Relaxed point defects in AlN (Pm-3n)

Each is one defect in a periodic cell, named by the atoms that it adds and removes. Nearby atoms may have rearranged, and its site needn't be the most stable one. Unless it was free, the lattice is the bulk crystal's, which may come from another functional.

One Al vacancy (Al95N96, charge -3), relaxed in r2SCAN:
191
Lattice="10.6579 10.6579 0 10.6579 0 -10.6579 0 10.6579 -10.6579" pbc="T T T"
N 10.244 9.187 -18.651
Al 9.269 10.658 -18.651
N 10.245 12.129 -18.651
N 15.99 14.658 -18.652
Al 14.668 15.986 -18.651
Al 17.331 15.98 -18.651
N 16.003 17.319 -18.651
Al 10.607 8.027 -17.341
N 7.875 10.658 -17.297
Al 10.608 13.289 -17.341
Al 15.994 13.306 -17.316
N 13.339 16.008 -17.319
N 18.664 15.985 -17.318
Al 15.985 18.651 -17.321
N 13.735 10.658 -17.181
N 11.99 8.006 -16
Al 7.986 9.323 -16.003
Al 13.372 9.348 -16.02
Al 7.986 11.993 -16.003
Al 13.373 11.968 -16.021
N 11.99 13.309 -16
N 17.328 13.319 -15.967
N 14.667 13.384 -15.972
Al 13.305 14.651 -15.997
Al 18.652 14.65 -15.99
Al 13.326 17.322 -15.986
Al 18.659 17.317 -15.976
N 17.31 18.632 -15.99
N 14.651 18.659 -15.987
N 9.313 7.978 -15.925
N 9.313 13.337 -15.925
Al 10.675 8.003 -14.658
N 7.99 10.658 -14.651
Al 10.676 13.312 -14.658
Al 15.979 13.333 -14.652
N 13.316 15.995 -14.655
N 18.651 15.97 -14.651
Al 15.986 18.655 -14.659
N 13.262 10.658 -14.616
N 10.665 3.997 -13.331
Al 9.331 5.329 -13.322
Al 11.99 5.329 -13.322
N 10.665 6.661 -13.313
N 5.316 9.325 -13.324
N 10.641 9.325 -13.301
N 15.974 9.325 -13.321
Al 3.969 10.658 -13.303
Al 6.65 10.658 -13.329
Al 9.312 10.658 -13.323
Al 11.971 10.658 -13.306
Al 14.626 10.658 -13.342
Al 17.308 10.658 -13.315
N 5.316 11.991 -13.324
N 10.642 11.991 -13.301
N 15.974 11.991 -13.321
N 10.665 14.654 -13.314
N 15.987 14.658 -13.306
Al 9.332 15.987 -13.322
Al 11.991 15.987 -13.322
Al 14.649 15.987 -13.322
Al 17.319 15.987 -13.322
N 10.665 17.32 -13.331
N 15.987 17.316 -13.338
Al 10.676 2.655 -11.987
N 7.993 5.346 -11.993
N 13.316 5.338 -11.99
Al 5.321 7.983 -11.992
Al 10.654 7.992 -11.987
Al 15.986 7.997 -11.986
N 2.604 10.658 -12.029
N 7.978 10.658 -11.99
N 13.319 10.658 -11.974
N 18.648 10.658 -11.993
Al 5.322 13.334 -11.993
Al 10.654 13.324 -11.987
Al 15.986 13.319 -11.986
N 7.994 15.971 -11.993
N 13.316 15.978 -11.989
Al 10.676 18.662 -11.986
N 9.313 2.68 -10.719
Al 8.001 3.999 -10.669
Al 7.994 6.666 -10.654
Al 13.326 6.664 -10.659
N 4.01 7.932 -10.673
N 6.67 7.997 -10.677
N 9.329 7.994 -10.651
N 11.99 7.995 -10.656
N 14.651 8.001 -10.657
N 17.311 7.974 -10.655
Al 7.995 9.328 -10.658
Al 13.319 9.327 -10.656
Al 7.995 11.988 -10.658
Al 13.32 11.988 -10.656
N 6.67 13.319 -10.677
N 9.329 13.322 -10.651
N 11.99 13.321 -10.656
N 14.651 13.315 -10.657
N 17.311 13.342 -10.655
N 4.01 13.385 -10.673
Al 7.994 14.651 -10.654
Al 13.326 14.652 -10.659
Al 8.001 17.317 -10.669
N 9.313 18.637 -10.719
N 11.99 2.651 -10.645
Al 13.305 3.993 -10.648
Al 2.715 9.348 -10.624
Al 18.644 9.323 -10.641
Al 2.715 11.969 -10.625
Al 18.644 11.993 -10.641
Al 13.305 17.323 -10.648
N 11.99 18.664 -10.644
N 3.079 10.658 -9.465
Al 10.608 2.631 -9.304
N 8.007 5.331 -9.326
N 13.339 5.35 -9.326
Al 5.336 8.011 -9.328
Al 10.661 7.995 -9.324
Al 15.986 7.993 -9.323
N 8.043 10.658 -9.331
N 13.308 10.658 -9.325
N 18.533 10.658 -9.347
Al 5.336 13.306 -9.328
Al 10.661 13.321 -9.324
Al 15.986 13.323 -9.323
N 8.006 15.985 -9.326
N 13.339 15.965 -9.326
Al 10.608 18.685 -9.304
N 5.344 3.997 -7.994
N 10.718 4.035 -7.994
Al 4.01 5.33 -7.993
Al 6.673 5.336 -7.993
Al 9.354 5.309 -7.993
Al 12.009 5.346 -7.994
N 5.332 6.659 -7.993
N 10.662 6.678 -7.993
N 5.447 9.304 -7.993
N 10.672 9.327 -7.994
N 15.938 9.32 -7.993
Al 4.054 10.658 -7.993
Al 6.705 10.658 -7.993
Al 9.348 10.658 -7.993
Al 11.99 10.658 -7.994
Al 14.632 10.658 -7.993
Al 17.276 10.658 -7.993
N 5.448 12.012 -7.993
N 10.672 11.989 -7.993
N 15.938 11.996 -7.993
N 10.661 14.638 -7.993
Al 9.354 16.006 -7.993
Al 12.009 15.97 -7.993
N 10.718 17.281 -7.993
Al 5.328 2.665 -6.663
N 2.681 5.308 -6.661
N 8.006 5.331 -6.66
Al 5.336 8.011 -6.658
Al 10.661 7.995 -6.663
N 8.042 10.658 -6.655
N 13.308 10.658 -6.662
Al 10.661 13.321 -6.663
N 3.994 2.658 -5.329
N 6.653 2.684 -5.332
Al 2.668 3.994 -5.328
Al 8.001 3.999 -5.318
Al 2.647 6.665 -5.339
Al 7.994 6.666 -5.333
N 4.009 7.932 -5.314
N 6.67 7.997 -5.309
N 9.329 7.994 -5.336
N 11.99 7.995 -5.331
Al 7.995 9.328 -5.329
Al 13.319 9.327 -5.331
Al 7.995 11.988 -5.328
Al 13.32 11.988 -5.331
N 9.329 13.322 -5.336
N 11.99 13.321 -5.331
Al 5.329 2.661 -4.001
N 2.658 5.32 -3.997
N 7.994 5.345 -3.993
Al 5.321 7.983 -3.994
Al 10.654 7.992 -3.999
N 7.978 10.658 -3.997
N 13.319 10.658 -4.013
Al 10.654 13.324 -4
N 5.33 4 -2.681
Al 3.992 5.329 -2.664
Al 6.662 5.329 -2.665
N 10.642 9.325 -2.686
Al 9.312 10.658 -2.663
Al 11.972 10.658 -2.681
N 10.642 11.991 -2.686
N 5.33 6.658 -2.648
